Relaxed crystal structures

V3SbH (Ama2), relaxed in r2SCAN:
{"group": "Ama2", "cell": {"a": 4.965, "b": 7.049, "c": 7.02}, "sites": [["V", "4a", 0, 0, 0], ["V", "4b", 0.25, 0.1185, 0.367], ["V", "4b", 0.25, 0.3738, 0.1133], ["Sb", "4b", 0.25, 0.2492, 0.7431], ["H", "4b", 0.25, 0.373, 0.368]]}

VSb (Cmcm), relaxed in r2SCAN:
{"group": "Cmcm", "cell": {"a": 4.338, "b": 6.776, "c": 5.723}, "sites": [["V", "4a", 0, 0, 0], ["Sb", "4c", 0, 0.3547, 0.25]]}

VSb2 (I4/mcm), relaxed in r2SCAN:
{"group": "I4/mcm", "cell": {"a": 6.542, "c": 5.999}, "sites": [["V", "4a", 0, 0, 0.25], ["Sb", "8h", 0.1546, 0.6546, 0]]}

VSb2 (I4/mcm), no spin, relaxed in r2SCAN:
{"group": "I4/mcm", "cell": {"a": 6.569, "c": 5.575}, "sites": [["V", "4a", 0, 0, 0.25], ["Sb", "8h", 0.1562, 0.6562, 0]]}

VSb2 (Pnnm), relaxed in r2SCAN:
{"group": "Pnnm", "cell": {"a": 6.243, "b": 7.128, "c": 3.238}, "sites": [["V", "2a", 0, 0, 0], ["Sb", "4g", 0.1683, 0.3631, 0]]}

V3Sb2 (C2/m), relaxed in r2SCAN:
{"group": "C2/m", "cell": {"a": 9.501, "b": 5.848, "c": 7.318, "beta": 112.95}, "sites": [["V", "4i", 0.0916, 0, 0.3484], ["V", "8j", 0.1463, 0.2472, 0.6768], ["Sb", "4i", 0.1647, 0, 0.0072], ["Sb", "4i", 0.3928, 0, 0.6664]]}

V3Sb2 (C2/m), no spin, relaxed in r2SCAN:
{"group": "C2/m", "cell": {"a": 9.396, "b": 5.626, "c": 7.165, "beta": 111.34}, "sites": [["V", "4i", 0.0889, 0, 0.3494], ["V", "8j", 0.1563, 0.238, 0.6677], ["Sb", "4i", 0.1649, 0, 0.0067], ["Sb", "4i", 0.4113, 0, 0.6809]]}

V3SbH4 (P4/mmm), relaxed in r2SCAN:
{"group": "P4/mmm", "cell": {"a": 3.183, "c": 7.822}, "sites": [["Sb", "1a", 0, 0, 0], ["V", "2h", 0.5, 0.5, 0.2411], ["V", "1b", 0, 0, 0.5], ["H", "4i", 0, 0.5, 0.3667]]}

V4Sb2H (I4/mmm), relaxed in r2SCAN:
{"group": "I4/mmm", "cell": {"a": 4.114, "c": 13.037}, "sites": [["V", "4c", 0, 0.5, 0], ["V", "4e", 0, 0, 0.1382], ["Sb", "4e", 0, 0, 0.3533], ["H", "2a", 0, 0, 0]]}

V4Sb2H (I4/mmm), relaxed in PBEsol:
{"group": "I4/mmm", "cell": {"a": 3.939, "c": 12.867}, "sites": [["V", "4c", 0, 0.5, 0], ["V", "4e", 0, 0, 0.1401], ["Sb", "4e", 0, 0, 0.3503], ["H", "2a", 0, 0, 0]]}
